Relaxed structures from a DFT study of Si on Ga's site at the As core of the 30° Shockley partial in GaAs (F-43m)

They can include metastable forms and reference structures, such as a clean host or a free molecule. Learned potentials proposed many of the starting structures, and made any amorphous part.

The defect in the dipole's cell (As288Ga287Si, charge -2, net moment 1 μB), relaxed in r2SCAN:
576
Lattice="21.4436 -19.6645 0.9696 20.3312 19.6645 -0.8532 0 0 16.0337" pbc="T T T"
As 12.497 9.404 -0.36
Ga 28.758 10.241 -0.288
As 17.191 6.124 -0.186
As 24.162 6.137 -0.152
Ga 19.51 6.939 -0.152
Ga 26.469 6.96 -0.204
As 19.493 9.395 -0.162
As 26.448 9.421 -0.208
Ga 14.829 10.214 -0.233
Ga 21.809 10.215 -0.155
As 14.856 12.676 -0.203
Ga 24.221 3.681 -0.1
As 21.821 12.669 -0.117
Ga 17.188 13.488 -0.128
Ga 24.133 13.501 -0.145
As 24.162 15.949 -0.065
Ga 15.102 0.383 0.024
As 17.246 15.943 -0.039
Ga 19.577 16.777 -0.008
As 12.825 -0.449 0.092
Ga 26.86 -2.859 0.236
Ga 12.956 -2.895 0.252
As 29.295 -6.939 0.403
Si 10.712 -6.169 0.45
As 31.641 -3.586 0.396
Ga 31.623 -6.07 0.496
As 10.671 -3.805 0.458
As 8.456 -6.958 0.594
Ga 6.136 -2.864 0.747
Ga 33.997 -2.807 0.864
As 6.246 -0.417 0.963
Ga 3.984 0.414 0.959
As 41.19 -0.425 1.123
Ga 38.913 0.412 1.175
As 4.24 2.871 1.219
As 34.158 -0.364 1.284
Ga 6.619 3.641 1.313
As 6.65 6.117 1.391
Ga 34.489 3.747 1.511
As 34.531 6.19 1.54
Ga 8.992 6.918 1.556
Ga 11.329 10.25 1.617
As 11.412 2.779 1.692
As 32.189 2.998 1.677
As 13.686 6.117 1.719
Ga 29.909 6.998 1.673
As 29.89 9.44 1.701
As 9.434 -0.593 1.787
Ga 13.717 3.65 1.795
Ga 27.677 3.683 1.85
As 27.622 6.141 1.792
Ga 16.009 6.937 1.803
As 16.002 9.398 1.784
As 22.97 9.396 1.844
Ga 18.326 10.214 1.839
Ga 25.279 10.217 1.809
As 25.29 12.663 1.833
As 18.432 2.857 1.902
As 25.382 2.859 1.909
Ga 20.741 3.672 1.915
As 20.683 6.126 1.859
Ga 22.994 6.943 1.853
As 18.346 12.671 1.877
Ga 20.668 13.494 1.897
As 23.22 -0.419 2.045
As 30.04 -0.408 1.954
Ga 18.563 0.406 2.04
Ga 25.518 0.405 2.007
As 20.715 15.948 1.984
Ga 23.036 16.786 1.965
As 16.27 -0.412 2.061
Ga 11.61 0.328 2.082
As 18.727 -16.788 2.216
Ga 21.045 -15.961 2.187
As 21.045 -3.685 2.184
Ga 16.401 -2.858 2.194
Ga 23.356 -2.871 2.189
As 21.11 -13.504 2.259
Ga 16.504 -12.669 2.313
Ga 23.435 -12.689 2.274
As 16.508 -10.219 2.333
As 23.454 -10.23 2.295
Ga 18.819 -9.405 2.29
Ga 25.782 -9.422 2.342
As 18.792 -6.953 2.269
As 25.77 -6.962 2.309
Ga 14.164 -6.12 2.308
Ga 21.105 -6.138 2.256
As 14.105 -3.683 2.271
As 28.051 -3.681 2.284
Ga 30.371 -2.822 2.321
Ga 11.863 -9.426 2.423
As 11.829 -6.95 2.405
Ga 28.095 -6.139 2.38
Ga 32.166 0.656 2.378
As 30.452 -10.264 2.485
As 32.793 -6.935 2.536
Ga 9.52 -2.873 2.501
Ga 7.258 -6.154 2.654
As 7.246 -3.737 2.715
Ga 35.135 -6.15 2.759
As 35.187 -3.691 2.847
Ga 37.544 -2.89 2.945
As 2.841 -0.415 2.967
Ga 7.574 0.347 2.987
Ga 0.558 0.416 3.037
As 37.777 -0.436 3.161
Ga 35.498 0.365 3.254
As 7.794 2.81 3.334
As 35.615 2.855 3.464
Ga 33.373 7.016 3.549
Ga 10.164 3.583 3.615
As 10.165 6.073 3.595
As 12.497 9.405 3.649
Ga 31.083 3.853 3.69
As 31.051 6.269 3.681
Ga 12.491 6.926 3.697
Ga 28.735 10.232 3.731
As 14.93 2.849 3.837
As 28.841 2.866 3.841
As 17.192 6.126 3.823
Ga 26.463 6.953 3.803
As 19.494 9.396 3.845
As 26.433 9.403 3.803
Ga 14.827 10.219 3.776
As 14.85 12.684 3.807
As 21.915 2.854 3.93
Ga 17.245 3.669 3.887
Ga 24.215 3.672 3.907
As 24.159 6.127 3.855
Ga 19.511 6.94 3.857
Ga 21.811 10.216 3.853
As 21.828 12.67 3.887
Ga 17.183 13.491 3.885
Ga 24.144 13.498 3.863
As 24.168 15.949 3.947
As 19.753 -0.416 4.047
Ga 22.049 0.401 4.034
Ga 28.912 0.383 3.978
As 17.236 15.947 3.98
Ga 19.569 16.779 4.004
As 12.8 -0.435 4.113
As 26.629 -0.421 4.054
Ga 15.085 0.399 4.052
As 22.19 -16.785 4.183
Ga 17.579 -15.965 4.237
Ga 24.531 -15.966 4.196
As 17.569 -3.684 4.199
As 24.533 -3.694 4.217
Ga 19.871 -2.866 4.174
As 17.643 -13.505 4.301
As 24.593 -13.505 4.279
Ga 19.957 -12.686 4.27
Ga 26.933 -12.703 4.349
As 19.97 -10.229 4.293
Ga 15.348 -9.399 4.339
Ga 22.289 -9.414 4.295
As 15.303 -6.954 4.314
As 22.269 -6.959 4.27
Ga 17.616 -6.133 4.261
Ga 24.59 -6.149 4.298
Ga 12.94 -2.873 4.284
Ga 26.849 -2.867 4.252
As 13.037 -10.203 4.416
As 26.956 -10.235 4.361
As 29.298 -6.938 4.411
As 31.656 -3.584 4.401
Ga 29.29 -9.416 4.464
Ga 10.667 -6.126 4.479
Ga 31.629 -6.07 4.502
As 10.655 -3.694 4.491
As 8.391 -6.994 4.624
Ga 6.15 -2.888 4.767
Ga 34.035 -2.846 4.858
As 6.314 -0.434 4.936
Ga 32.247 0.653 4.861
Ga 4.036 0.415 4.972
As 41.159 -0.421 5.139
Ga 38.871 0.414 5.21
As 4.246 2.874 5.227
As 34.366 -0.43 5.281
Ga 6.611 3.664 5.315
As 6.65 6.131 5.396
Ga 34.507 3.761 5.48
As 34.532 6.204 5.531
As 32.225 2.979 5.639
Ga 8.994 6.917 5.568
Ga 11.329 10.251 5.626
As 11.395 2.794 5.693
As 13.683 6.115 5.73
Ga 29.902 7.011 5.714
As 29.892 9.446 5.721
Ga 13.718 3.647 5.806
Ga 27.668 3.686 5.828
As 27.617 6.142 5.801
Ga 16.008 6.936 5.811
As 16.001 9.397 5.79
Ga 18.327 10.211 5.846
Ga 25.271 10.21 5.821
As 30.237 -0.35 5.948
As 18.437 2.856 5.91
As 25.374 2.857 5.917
Ga 20.744 3.67 5.924
As 20.682 6.124 5.867
Ga 22.992 6.939 5.859
As 22.963 9.391 5.854
As 18.349 12.667 5.882
As 25.265 12.656 5.859
Ga 20.671 13.492 5.902
Ga 18.587 0.405 6.036
Ga 25.481 0.402 6.042
As 20.717 15.945 5.988
Ga 23.036 16.785 5.975
As 16.302 -0.417 6.051
As 23.195 -0.424 6.063
Ga 11.584 0.357 6.094
As 18.718 -16.785 6.228
Ga 21.041 -15.961 6.199
As 21.04 -3.688 6.193
Ga 16.405 -2.866 6.197
Ga 23.35 -2.875 6.199
As 21.107 -13.503 6.269
Ga 16.505 -12.662 6.316
Ga 23.434 -12.687 6.283
As 16.502 -10.213 6.337
As 23.455 -10.227 6.304
Ga 18.813 -9.402 6.297
As 18.78 -6.951 6.271
As 25.776 -6.955 6.319
Ga 14.158 -6.144 6.334
Ga 21.094 -6.139 6.261
As 14.117 -3.701 6.271
As 28.074 -3.661 6.289
Ga 30.399 -2.785 6.32
Ga 11.876 -9.431 6.442
Ga 25.785 -9.418 6.354
As 11.867 -6.998 6.426
Ga 28.105 -6.125 6.387
As 30.453 -10.265 6.496
As 32.79 -6.934 6.548
Ga 9.535 -2.955 6.569
Ga 7.233 -6.182 6.656
As 7.241 -3.755 6.739
Ga 35.131 -6.149 6.778
As 35.172 -3.688 6.881
Ga 37.523 -2.876 6.962
As 2.85 -0.416 6.956
Ga 0.572 0.417 7.021
Ga 7.394 0.385 7.001
As 9.583 -0.599 7.071
As 37.693 -0.414 7.204
Ga 35.403 0.452 7.335
As 7.766 2.824 7.335
As 35.594 2.913 7.482
Ga 10.158 3.566 7.637
As 10.16 6.062 7.608
Ga 33.375 6.988 7.562
Ga 31.082 3.73 7.676
As 31.07 6.181 7.678
Ga 12.486 6.922 7.707
As 12.495 9.402 7.657
Ga 28.724 10.243 7.736
As 14.94 2.843 7.843
As 28.81 2.885 7.84
As 17.194 6.129 7.831
Ga 26.457 6.944 7.813
As 26.43 9.394 7.812
Ga 14.828 10.212 7.784
As 14.857 12.674 7.813
Ga 28.994 0.44 7.913
As 21.916 2.852 7.94
Ga 17.248 3.673 7.893
Ga 24.217 3.673 7.917
As 24.153 6.125 7.865
Ga 19.512 6.941 7.865
As 19.491 9.396 7.855
Ga 21.807 10.214 7.863
As 21.813 12.667 7.902
Ga 17.189 13.487 7.889
Ga 24.124 13.497 7.878
As 26.695 -0.411 8.031
Ga 15.154 0.391 8.048
As 17.244 15.943 7.976
As 24.159 15.945 7.959
Ga 19.575 16.776 8.008
As 12.892 -0.436 8.086
As 19.745 -0.417 8.063
Ga 22.036 0.399 8.052
As 22.193 -16.785 8.189
Ga 24.533 -15.966 8.209
As 17.57 -3.688 8.208
As 24.539 -3.688 8.223
Ga 19.869 -2.868 8.184
Ga 17.578 -15.955 8.251
As 17.637 -13.496 8.311
As 24.593 -13.506 8.286
Ga 19.953 -12.682 8.28
As 19.967 -10.224 8.3
Ga 22.287 -9.411 8.303
As 15.317 -6.962 8.333
As 22.265 -6.955 8.276
Ga 17.621 -6.137 8.278
Ga 24.59 -6.145 8.304
Ga 12.954 -2.886 8.275
Ga 26.858 -2.86 8.253
Ga 26.935 -12.709 8.365
As 13.038 -10.234 8.433
As 26.956 -10.239 8.372
Ga 15.342 -9.409 8.352
As 29.295 -6.939 8.421
As 31.641 -3.585 8.412
Ga 29.289 -9.417 8.473
Ga 10.728 -6.246 8.48
Ga 31.623 -6.069 8.513
As 10.721 -3.847 8.486
As 8.399 -6.994 8.626
Ga 6.132 -2.863 8.774
Ga 33.998 -2.806 8.88
As 6.217 -0.412 8.989
Ga 3.961 0.412 9.006
As 41.188 -0.424 9.127
Ga 38.912 0.414 9.183
As 4.232 2.869 9.245
As 34.158 -0.362 9.298
Ga 6.608 3.642 9.344
As 6.648 6.116 9.413
Ga 34.486 3.756 9.529
As 34.523 6.201 9.56
Ga 8.991 6.912 9.58
Ga 11.328 10.248 9.635
As 11.416 2.78 9.708
As 32.188 2.998 9.693
As 13.686 6.117 9.737
Ga 29.906 6.999 9.688
As 29.894 9.434 9.709
Ga 13.725 3.651 9.81
As 27.621 6.135 9.808
Ga 16.01 6.938 9.82
As 16.001 9.398 9.802
Ga 25.271 10.213 9.823
As 18.436 2.857 9.918
As 25.38 2.856 9.926
Ga 20.742 3.672 9.931
Ga 27.676 3.679 9.867
As 20.682 6.125 9.877
Ga 22.991 6.941 9.869
As 22.964 9.392 9.862
Ga 18.325 10.213 9.857
As 18.344 12.669 9.896
As 25.27 12.659 9.862
Ga 20.666 13.491 9.919
As 9.493 -0.618 9.954
As 30.04 -0.407 9.971
Ga 25.516 0.402 10.025
As 20.707 15.944 10.002
Ga 23.025 16.781 9.986
As 16.31 -0.419 10.075
As 23.218 -0.421 10.063
Ga 11.697 0.338 10.08
Ga 18.59 0.406 10.056
As 18.725 -16.786 10.231
Ga 21.043 -15.96 10.205
As 21.043 -3.686 10.201
Ga 16.409 -2.868 10.207
Ga 23.354 -2.873 10.206
As 21.108 -13.502 10.274
Ga 16.499 -12.665 10.332
Ga 23.434 -12.689 10.291
As 23.452 -10.23 10.311
Ga 18.812 -9.403 10.308
As 18.781 -6.951 10.289
As 25.768 -6.963 10.326
Ga 14.16 -6.147 10.345
Ga 21.096 -6.139 10.274
As 14.123 -3.703 10.276
As 28.05 -3.68 10.301
Ga 30.37 -2.822 10.338
As 16.5 -10.215 10.351
Ga 25.781 -9.424 10.363
Ga 28.093 -6.139 10.397
Ga 32.166 0.657 10.394
As 30.452 -10.268 10.504
Ga 11.884 -9.454 10.462
As 11.881 -7.029 10.48
Ga 9.566 -2.969 10.48
As 32.793 -6.936 10.553
Ga 7.236 -6.169 10.642
As 7.255 -3.742 10.731
Ga 35.135 -6.151 10.775
As 35.186 -3.692 10.863
Ga 37.543 -2.89 10.961
As 2.798 -0.421 10.988
Ga 7.523 0.331 11.048
Ga 0.529 0.417 11.05
As 37.778 -0.436 11.173
Ga 35.499 0.366 11.267
As 7.8 2.797 11.353
As 35.614 2.857 11.479
Ga 10.175 3.562 11.649
As 10.167 6.059 11.615
Ga 33.375 7.01 11.588
Ga 31.083 3.85 11.708
As 31.05 6.266 11.697
Ga 12.489 6.923 11.715
As 12.496 9.403 11.666
Ga 28.732 10.229 11.73
As 17.194 6.127 11.839
Ga 26.462 6.95 11.817
As 26.432 9.399 11.816
Ga 14.826 10.218 11.794
As 14.848 12.683 11.825
As 14.937 2.847 11.852
As 21.914 2.853 11.948
As 28.84 2.864 11.859
Ga 17.248 3.671 11.902
Ga 24.215 3.671 11.924
As 24.158 6.126 11.872
Ga 19.512 6.941 11.874
As 19.494 9.396 11.863
Ga 21.81 10.216 11.872
As 21.827 12.669 11.912
Ga 17.181 13.49 11.903
Ga 24.142 13.499 11.887
Ga 28.911 0.382 11.996
As 17.233 15.946 11.997
As 24.169 15.946 11.961
Ga 19.563 16.778 12.022
As 12.854 -0.434 12.122
As 19.757 -0.416 12.073
As 26.627 -0.421 12.072
Ga 15.124 0.395 12.051
Ga 22.051 0.401 12.056
As 22.184 -16.785 12.201
Ga 24.527 -15.964 12.222
As 17.573 -3.686 12.22
As 24.532 -3.694 12.235
Ga 19.874 -2.867 12.193
Ga 17.578 -15.964 12.254
As 17.641 -13.504 12.317
As 24.59 -13.504 12.297
Ga 19.956 -12.686 12.287
As 19.969 -10.228 12.308
Ga 22.288 -9.414 12.311
As 22.268 -6.958 12.286
Ga 17.619 -6.134 12.295
Ga 24.589 -6.149 12.314
Ga 12.951 -2.882 12.266
Ga 26.848 -2.867 12.269
Ga 26.935 -12.713 12.378
As 26.957 -10.242 12.381
Ga 15.348 -9.401 12.367
As 15.307 -6.956 12.355
As 29.298 -6.94 12.427
As 31.656 -3.585 12.417
As 13.04 -10.212 12.466
Ga 29.289 -9.418 12.482
Ga 10.695 -6.187 12.468
Ga 31.628 -6.07 12.518
As 10.698 -3.779 12.475
As 8.396 -6.998 12.616
Ga 6.142 -2.858 12.767
Ga 34.036 -2.846 12.874
Ga 32.249 0.651 12.878
As 6.244 -0.418 13.005
Ga 3.986 0.408 12.989
As 41.147 -0.422 13.16
Ga 38.863 0.412 13.228
As 4.241 2.866 13.247
As 34.369 -0.431 13.297
Ga 6.623 3.624 13.349
As 6.653 6.105 13.42
Ga 34.51 3.752 13.502
As 34.538 6.193 13.559
Ga 8.993 6.91 13.584
Ga 11.327 10.249 13.643
As 11.412 2.772 13.722
As 32.226 2.977 13.656
As 13.685 6.114 13.746
Ga 29.903 7.002 13.728
As 29.888 9.439 13.726
As 9.424 -0.607 13.783
Ga 13.717 3.645 13.82
Ga 27.668 3.686 13.846
As 27.617 6.143 13.817
Ga 16.008 6.936 13.827
As 16.001 9.396 13.808
Ga 25.279 10.216 13.831
As 18.436 2.857 13.928
As 25.374 2.858 13.935
Ga 20.744 3.672 13.942
As 20.685 6.126 13.885
Ga 22.996 6.943 13.876
As 22.97 9.396 13.871
Ga 18.326 10.21 13.864
As 18.346 12.666 13.901
As 25.294 12.663 13.879
Ga 20.667 13.491 13.922
As 30.239 -0.351 13.965
As 20.714 15.944 14.004
Ga 23.032 16.785 13.985
As 16.296 -0.416 14.076
As 23.195 -0.422 14.085
Ga 11.604 0.315 14.103
Ga 18.584 0.406 14.06
Ga 25.482 0.403 14.061
As 18.715 -16.787 14.244
Ga 21.037 -15.961 14.216
As 21.041 -3.687 14.213
Ga 16.411 -2.863 14.215
Ga 23.351 -2.873 14.218
As 21.107 -13.503 14.285
Ga 16.509 -12.666 14.336
Ga 23.433 -12.686 14.301
As 23.455 -10.227 14.32
Ga 18.819 -9.404 14.318
As 18.791 -6.953 14.295
As 25.778 -6.955 14.334
Ga 21.103 -6.138 14.282
As 14.117 -3.689 14.28
As 28.074 -3.661 14.305
Ga 30.399 -2.785 14.337
As 16.509 -10.217 14.358
Ga 25.786 -9.418 14.37
Ga 14.168 -6.124 14.374
Ga 28.106 -6.125 14.403
As 30.452 -10.27 14.512
Ga 11.868 -9.444 14.494
As 11.837 -6.979 14.517
Ga 9.537 -2.9 14.474
As 32.789 -6.936 14.564
Ga 7.26 -6.15 14.632
As 7.251 -3.733 14.738
Ga 35.129 -6.149 14.795
As 35.171 -3.689 14.899
Ga 37.523 -2.878 14.981
As 2.822 -0.418 14.978
Ga 0.554 0.418 15.047
Ga 7.602 0.31 15.077
As 37.696 -0.417 15.226
Ga 35.405 0.445 15.355
As 7.805 2.79 15.37
As 35.597 2.904 15.501
As 10.168 6.066 15.623
Ga 33.378 6.979 15.585
Ga 10.17 3.572 15.653
Ga 31.084 3.728 15.694
As 31.071 6.181 15.696
Ga 12.49 6.926 15.722
Ga 28.996 0.44 15.929
As 14.929 2.838 15.86
As 28.811 2.886 15.857
Ga 17.241 3.666 15.91
As 26.697 -0.41 16.048
As 21.918 2.858 15.958
As 19.739 -0.414 16.087
Ga 22.034 0.404 16.073
As 22.191 -16.785 16.205
Ga 24.532 -15.964 16.221
As 17.567 -3.683 16.231
As 24.541 -3.687 16.24
Ga 19.869 -2.865 16.204
Ga 17.579 -15.96 16.269
As 17.642 -13.501 16.329
As 24.593 -13.505 16.303
Ga 19.957 -12.685 16.297
As 19.974 -10.227 16.318
Ga 22.292 -9.412 16.32
As 22.273 -6.955 16.294
Ga 17.634 -6.132 16.297
Ga 24.595 -6.143 16.32
Ga 26.936 -12.712 16.377
As 26.957 -10.241 16.387
Ga 15.352 -9.411 16.372
As 15.328 -6.961 16.354
As 13.046 -10.237 16.463
Ga 29.288 -9.417 16.488
